Relaxed surfaces of TaMo3O8 (P1)

Miller indices refer to the conventional cell with roughly a = 5.7 Å, b = 4.9 Å, c = 5.7 Å, alpha = 90.0°, beta = 121.0°, gamma = 90.0°. A slab's termination, or an adsorbate's site, needn't be the most stable one. Unless it was free, the lattice is the bulk crystal's, which may come from another functional.

A (01-1) slab (24 Mo, 64 O and 8 Ta atoms), relaxed in r2SCAN with the first 40 atoms held:
96
Lattice="5.669 0 0 0.1783 13.7699 0 0 0 28.347" pbc="T T F"
Ta 4.211 6.847 12.3
Ta 1.466 13.732 12.3
Mo 2.695 3.375 12.423
O 2.891 5.354 12.435
O 0.107 5.494 12.446
Mo 5.619 10.26 12.423
O 5.815 12.239 12.435
O 3.031 12.379 12.446
O 2.792 1.396 12.468
O 0.061 1.534 12.494
Mo 0.237 3.503 12.451
O 5.715 8.281 12.468
O 2.984 8.419 12.494
Mo 3.161 10.388 12.451
Mo 4.346 0.033 12.56
Mo 1.6 6.918 12.56
O 4.293 3.436 13.794
O 1.548 10.321 13.794
O 1.494 3.477 14.013
O 4.418 10.362 14.013
O 4.35 6.842 14.334
O 1.605 13.727 14.334
O 1.552 6.868 14.519
O 4.475 13.753 14.519
Ta 4.188 3.388 15.742
Ta 1.443 10.273 15.742
Mo 0.214 0.044 15.893
O 2.868 1.895 15.877
O 0.084 2.035 15.889
O 5.693 4.822 15.91
O 2.961 4.96 15.936
Mo 5.596 6.801 15.865
Mo 3.138 6.929 15.893
O 0.123 8.78 15.877
O 3.008 8.92 15.889
O 2.947 11.707 15.91
O 0.216 11.845 15.936
Mo 2.851 13.686 15.865
Mo 1.577 3.458 16.002
Mo 4.501 10.343 16.002
O 1.499 6.735 7.408
O 4.423 13.62 7.408
O 1.376 0.134 7.744
O 4.3 7.018 7.744
O 5.618 1.999 8.782
O 2.885 2.177 8.773
O 2.823 4.802 8.83
Mo 2.716 6.811 8.786
O 2.872 8.884 8.782
O 0.139 9.062 8.773
O 5.746 11.687 8.83
Mo 5.64 13.696 8.786
Mo 2.92 0.15 8.918
O 5.717 4.972 8.863
Mo 0.174 7.035 8.918
O 2.972 11.857 8.863
Ta 1.287 3.448 9.023
Ta 4.211 10.333 9.023
Mo 4.361 3.501 9.218
Mo 1.615 10.386 9.218
O 1.377 0.028 10.345
O 4.301 6.913 10.345
O 4.271 0.035 10.434
O 1.526 6.919 10.434
O 1.446 3.411 10.852
O 4.37 10.296 10.852
O 4.319 3.44 11.057
O 1.573 10.325 11.057
O 1.521 6.854 17.23
O 4.445 13.739 17.23
O 1.467 0.009 17.461
O 4.391 6.894 17.461
O 1.516 3.384 17.947
O 4.312 3.405 17.888
O 1.567 10.29 17.888
O 4.439 10.269 17.947
Ta 1.456 6.788 19.07
Ta 4.379 13.673 19.07
Mo 4.531 6.84 19.305
Mo 1.786 13.725 19.305
Mo 5.68 3.241 19.373
Mo 2.935 10.126 19.373
O 5.662 1.251 19.537
O 3.012 1.421 19.496
Mo 3.128 3.479 19.527
O 0.187 5.321 19.452
O 2.974 5.487 19.461
O 2.916 8.136 19.537
O 0.267 8.306 19.496
Mo 0.383 10.364 19.527
O 3.111 12.206 19.452
O 0.228 12.372 19.46
O 1.578 3.26 20.56
O 4.501 10.145 20.559
O 4.388 3.625 20.871
O 1.643 10.51 20.871

A (011) slab (24 Mo, 64 O and 8 Ta atoms), relaxed in r2SCAN with the first 40 atoms held:
96
Lattice="5.669 0 0 -0.0864 13.7686 0 0 0 28.2928" pbc="T T F"
Mo 2.695 0.04 12.356
O 4.32 1.386 12.417
O 1.45 1.571 12.39
Ta 1.31 3.605 12.385
O 1.416 5.553 12.424
Mo 5.487 6.924 12.356
O 1.442 8.27 12.417
O 4.241 8.455 12.39
Ta 4.102 10.49 12.385
O 4.207 12.437 12.424
Mo 0.237 0.012 12.484
Mo 4.369 3.345 12.457
O 4.285 5.335 12.466
Mo 3.028 6.896 12.484
Mo 1.491 10.23 12.457
O 1.408 12.219 12.466
O 2.815 3.444 13.82
O -0.063 10.328 13.82
O 0.084 3.419 13.958
O 2.875 10.303 13.958
O 2.891 0.038 14.335
O 0.014 6.922 14.335
O 0.107 0.027 14.475
O 2.898 6.911 14.475
Ta 4.211 0.18 15.827
Mo 2.718 3.499 15.799
O 1.473 5.03 15.833
Ta 1.333 7.064 15.827
Mo 5.51 10.383 15.799
O 4.264 11.914 15.833
O 1.517 1.909 15.909
O 4.316 2.128 15.866
Mo 0.26 3.471 15.927
O 4.343 4.845 15.86
Mo 4.392 6.804 15.899
O 4.308 8.794 15.909
O 1.439 9.012 15.866
Mo 3.051 10.355 15.927
O 1.465 11.729 15.86
Mo 1.514 13.689 15.899
O 5.65 0.033 7.608
O 2.773 6.917 7.608
O 0.006 6.842 7.664
O 2.797 13.726 7.664
Ta 1.404 0.157 8.77
O 1.452 2.141 8.834
Ta 4.196 7.041 8.77
O 4.243 9.025 8.834
O 1.421 4.759 8.918
O 4.185 4.963 8.881
O 4.212 11.644 8.918
O 1.307 11.847 8.881
O 4.226 1.869 9.041
Mo 5.47 3.442 9
Mo 1.4 6.735 9.045
O 1.349 8.753 9.041
Mo 2.592 10.327 9
Mo 4.191 13.62 9.045
Mo 3.001 3.438 9.156
Mo 0.123 10.322 9.156
O 5.585 6.839 10.414
O 2.898 6.858 10.423
O 0.02 13.742 10.423
O 2.707 13.723 10.414
O -0.007 3.454 10.905
O 2.784 10.338 10.905
O 2.893 3.453 11.034
O 0.015 10.338 11.034
O 0.05 0.01 17.262
O 2.842 6.894 17.262
O 2.977 0.012 17.387
O 0.099 6.896 17.387
O 0.113 3.475 17.904
O 2.908 3.49 17.906
O 0.03 10.375 17.906
O 2.905 10.359 17.904
Mo 5.632 0.033 19.134
Mo 2.754 6.917 19.134
Mo 3.165 0.03 19.29
O 4.437 1.578 19.333
Mo 1.535 3.31 19.349
Mo 0.287 6.915 19.29
O 1.56 8.462 19.333
Mo 4.326 10.194 19.349
O 1.531 1.344 19.401
Ta 4.342 3.638 19.432
O 1.562 5.373 19.394
O 4.319 5.607 19.415
O 4.322 8.228 19.401
Ta 1.464 10.522 19.432
O 4.354 12.258 19.394
O 1.442 12.491 19.415
O 0.123 3.544 20.635
O 2.914 10.428 20.635
O 2.975 3.373 20.673
O 0.097 10.257 20.673

A (100) slab (18 Mo, 48 O and 6 Ta atoms), relaxed in r2SCAN with the first 24 atoms held:
72
Lattice="5.6566 0 0 0.0244 9.7602 0 0 0 28.5002" pbc="T T F"
O 2.196 1.473 12.317
O 2.208 6.353 12.317
O 5.04 0.962 12.384
O 5.052 5.842 12.384
Ta 3.298 0.062 13.092
Ta 3.31 4.942 13.092
Mo 0.505 2.394 13.172
Mo 0.517 7.274 13.172
O 4.617 3.501 13.704
O 1.811 3.786 13.729
O 4.629 8.381 13.704
O 1.823 8.666 13.729
O 3.739 1.032 14.788
O 0.918 1.338 14.814
O 3.751 5.912 14.788
O 0.931 6.218 14.814
Mo 4.996 2.456 15.34
Mo 5.008 7.336 15.34
Mo 2.172 4.799 15.453
Mo 2.184 9.679 15.453
O 3.31 3.379 16.183
O 0.475 3.867 16.175
O 3.322 8.259 16.183
O 0.487 8.747 16.175
O 2.252 1.152 7.516
O 5.052 1.362 7.522
O 2.263 6.032 7.515
O 5.064 6.242 7.522
Ta 0.626 0.183 8.293
Ta 0.639 5.063 8.292
Mo 3.463 2.279 8.363
Mo 3.474 7.159 8.363
O 1.939 3.534 8.733
O 1.951 8.414 8.733
O 4.775 3.788 8.756
O 4.787 8.669 8.756
O 0.98 1.065 9.946
O 0.993 5.945 9.945
O 3.814 1.348 9.979
O 3.826 6.228 9.979
Mo 2.241 2.528 10.495
Mo 2.253 7.409 10.495
Mo 5.077 4.785 10.584
Mo 5.09 9.665 10.584
O 0.575 3.403 11.312
O 3.407 3.893 11.299
O 0.587 8.283 11.312
O 3.419 8.773 11.299
O 2.101 0.917 17.248
O 4.945 1.442 17.185
O 2.113 5.798 17.248
O 4.957 6.323 17.185
Ta 0.398 0.076 17.974
Mo 3.273 2.336 18.017
Ta 0.411 4.956 17.974
Mo 3.285 7.217 18.017
O 1.7 3.474 18.537
O 1.712 8.354 18.537
O 4.546 3.778 18.585
O 4.559 8.658 18.585
O 0.786 0.992 19.721
O 3.616 1.272 19.738
O 0.799 5.872 19.721
O 3.629 6.152 19.736
Mo 2.082 2.532 20.136
Mo 2.094 7.413 20.136
Mo 4.858 4.644 20.299
Mo 4.871 9.524 20.299
O 0.448 3.484 20.922
O 0.461 8.365 20.922
O 3.272 3.633 21.021
O 3.284 8.512 21.022

A (10-2) slab (30 Mo, 80 O and 10 Ta atoms), relaxed in r2SCAN with the first 48 atoms held:
120
Lattice="9.7603 0 0 -0.0392 9.735 0 0 0 28.1932" pbc="T T F"
O 3.4 1.91 11.84
O 8.28 1.91 11.84
Mo 2.395 3.766 11.817
Mo 7.275 3.766 11.817
O 3.868 6.77 11.832
O 8.748 6.77 11.832
Ta 0.043 8.555 11.786
Ta 4.923 8.555 11.786
O 1.054 0.508 12.252
O 5.934 0.508 12.252
O 1.34 5.401 12.26
O 6.22 5.401 12.26
O 3.79 4.303 13.128
O 8.67 4.303 13.128
O 3.486 9.146 13.106
O 8.366 9.146 13.106
Mo 2.481 1.039 13.514
Mo 7.361 1.039 13.514
O 1.478 2.884 13.496
O 6.359 2.884 13.496
Mo 4.804 6.02 13.515
Mo 9.684 6.02 13.515
O 0.948 7.818 13.514
O 5.828 7.818 13.514
Ta 0.07 3.641 14.614
Ta 4.95 3.641 14.614
Mo 2.383 8.588 14.645
Mo 7.263 8.588 14.645
O 3.895 1.857 14.66
O 8.775 1.857 14.66
O 3.387 6.732 14.667
O 8.267 6.732 14.667
O 1.367 0.488 15.087
O 6.247 0.488 15.087
O 1.042 5.33 15.08
O 5.922 5.33 15.08
O 3.512 4.232 15.934
O 8.392 4.232 15.934
O 3.778 9.124 15.956
O 8.658 9.124 15.956
Mo 4.831 1.107 16.343
Mo 9.711 1.107 16.343
O 0.975 2.905 16.342
O 5.855 2.905 16.342
Mo 2.468 5.861 16.342
Mo 7.348 5.861 16.342
O 1.466 7.706 16.324
O 6.346 7.706 16.324
O 3.363 9.429 7.319
O 8.243 9.429 7.319
O 4.405 4.779 7.445
O 9.285 4.779 7.445
O 1.231 7.712 7.567
O 6.112 7.712 7.568
O 1.169 2.595 7.726
O 6.049 2.595 7.726
Mo 2.456 1.121 7.963
Mo 7.336 1.121 7.963
Mo 0.036 6.477 8.12
Mo 4.917 6.477 8.12
Ta 0.072 3.599 8.906
Ta 4.952 3.599 8.906
O 3.752 1.974 9.033
O 8.632 1.974 9.033
Mo 2.352 8.7 8.965
Mo 7.232 8.701 8.965
O 3.405 6.915 9.086
O 8.285 6.915 9.086
O 1.088 5.319 9.289
O 5.968 5.319 9.289
O 1.253 0.546 9.406
O 6.134 0.546 9.406
O 3.521 4.315 10.218
O 8.401 4.315 10.218
O 3.744 9.229 10.326
O 8.625 9.229 10.326
O 1.007 3.004 10.585
O 5.887 3.004 10.585
O 1.387 7.769 10.604
O 6.267 7.769 10.604
Mo 4.794 1.213 10.695
Mo 9.674 1.213 10.695
Mo 2.458 5.946 10.707
Mo 7.339 5.946 10.707
Mo 2.374 3.674 17.443
Mo 7.254 3.674 17.443
Ta 0.065 8.473 17.408
Ta 4.945 8.473 17.408
O 3.896 6.697 17.541
O 8.776 6.697 17.541
O 3.491 1.853 17.604
O 8.372 1.853 17.604
O 1.122 0.39 17.893
O 6.002 0.39 17.893
O 1.336 5.269 17.956
O 6.216 5.269 17.956
O 3.771 4.268 18.828
O 8.651 4.268 18.828
O 3.612 9.054 18.796
O 8.492 9.054 18.796
O 1.488 2.708 19.124
O 6.368 2.708 19.124
O 1.034 7.668 19.108
O 5.914 7.668 19.108
Mo 2.511 0.892 19.221
Mo 7.391 0.892 19.221
Mo 4.746 6.011 19.262
Mo 9.627 6.011 19.262
Ta 4.796 3.205 20.001
Ta 9.676 3.205 20.001
Mo 2.372 8.434 20.184
Mo 7.252 8.433 20.184
O 3.571 6.908 20.455
O 8.451 6.908 20.455
O 3.738 1.79 20.569
O 8.618 1.79 20.569
O 1.524 0.172 20.855
O 6.404 0.172 20.855
O 0.385 4.691 20.943
O 5.265 4.691 20.943
